Relaxed crystal structures

NaCaMnTiSi2O8F (P21/c), relaxed in r2SCAN+U:
{"group": "P2_1/c", "cell": {"a": 7.029, "b": 9.754, "c": 10.787, "beta": 107.96}, "sites": [["Na", "4e", 0.1657, 0.1199, 0.0751], ["Ca", "4e", 0.0251, 0.6088, 0.8008], ["Mn", "4e", 0.3632, 0.6298, 0.4395], ["Ti", "4e", 0.4785, 0.1022, 0.7175], ["Si", "4e", 0.1719, 0.6657, 0.121], ["Si", "4e", 0.2906, 0.1641, 0.3793], ["O", "4e", 0.0477, 0.1578, 0.3557], ["O", "4e", 0.1491, 0.7373, 0.9841], ["O", "4e", 0.2406, 0.506, 0.1313], ["O", "4e", 0.2961, 0.2362, 0.759], ["O", "4e", 0.3014, 0.7453, 0.7466], ["O", "4e", 0.3411, 0.0086, 0.3476], ["O", "4e", 0.4041, 0.2209, 0.5223], ["O", "4e", 0.4599, 0.5251, 0.6259], ["F", "4e", 0.0979, 0.0058, 0.8889]]}

PbMn2O6 (P-31m), relaxed in r2SCAN+U:
{"group": "P-31m", "cell": {"a": 4.934, "c": 4.577}, "sites": [["Pb", "1a", 0, 0, 0], ["Mn", "2d", "1/3", "2/3", 0.5], ["O", "6k", 0.3653, 0, 0.2737]]}

CaMnB2O5 (P21/c), relaxed in r2SCAN+U:
{"group": "P2_1/c", "cell": {"a": 12.429, "b": 11.401, "c": 5.655, "beta": 102.37}, "sites": [["Ca", "4e", 0.0881, 0.1274, 0.1491], ["Ca", "4e", 0.4066, 0.6178, 0.3753], ["Mn", "4e", 0.2372, 0.6284, 0.7493], ["Mn", "4e", 0.2648, 0.129, 0.7538], ["B", "4e", 0.0104, 0.6193, 0.8506], ["B", "4e", 0.1715, 0.6234, 0.1995], ["B", "4e", 0.3296, 0.1145, 0.2907], ["B", "4e", 0.4918, 0.1254, 0.6285], ["O", "4e", 0.0565, 0.6264, 0.1024], ["O", "4e", 0.0658, 0.5752, 0.6889], ["O", "4e", 0.092, 0.1658, 0.724], ["O", "4e", 0.2138, 0.6952, 0.3879], ["O", "4e", 0.2391, 0.5522, 0.1032], ["O", "4e", 0.2677, 0.19, 0.3935], ["O", "4e", 0.2802, 0.0434, 0.1049], ["O", "4e", 0.408, 0.6774, 0.8095], ["O", "4e", 0.438, 0.0874, 0.7997], ["O", "4e", 0.4445, 0.1117, 0.3778]]}

Na3Co3MnO8 (R-3m), relaxed in r2SCAN+U:
{"group": "R-3m", "cell": {"a": 5.694, "c": 16.01}, "sites": [["Na", "9d", 0.5, 0, 0.5], ["Co", "9e", 0.5, 0, 0], ["Mn", "3a", 0, 0, 0], ["O", "6c", 0, 0, 0.2707], ["O", "18h", 0.1648, 0.8352, 0.0623]]}

Ag4Mn3O8 (R32), relaxed in r2SCAN+U:
{"group": "R32", "cell": {"a": 12.653, "c": 15.279}, "sites": [["Ag", "3a", 0, 0, 0], ["Ag", "9e", 0.337, 0, 0.5], ["Ag", "18f", 0.0377, 0.1549, 0.5964], ["Ag", "18f", 0.0661, 0.5253, 0.6439], ["Mn", "9d", 0.5402, 0, 0], ["Mn", "9e", 0.7054, 0, 0.5], ["Mn", "18f", 0.0548, 0.9027, 0.1946], ["O", "6c", 0, 0, 0.2623], ["O", "18f", 0.0143, 0.7574, 0.7456], ["O", "18f", 0.0506, 0.5607, 0.7823], ["O", "18f", 0.0507, 0.8359, 0.4209], ["O", "18f", 0.0507, 0.1428, 0.8654], ["O", "18f", 0.0589, 0.2455, 0.272]]}

PbMn2O6 (P-31m), relaxed in HSE06:
{"group": "P-31m", "cell": {"a": 4.897, "c": 4.561}, "sites": [["Pb", "1a", 0, 0, 0], ["Mn", "2d", "1/3", "2/3", 0.5], ["O", "6k", 0.3628, 0, 0.2754]]}
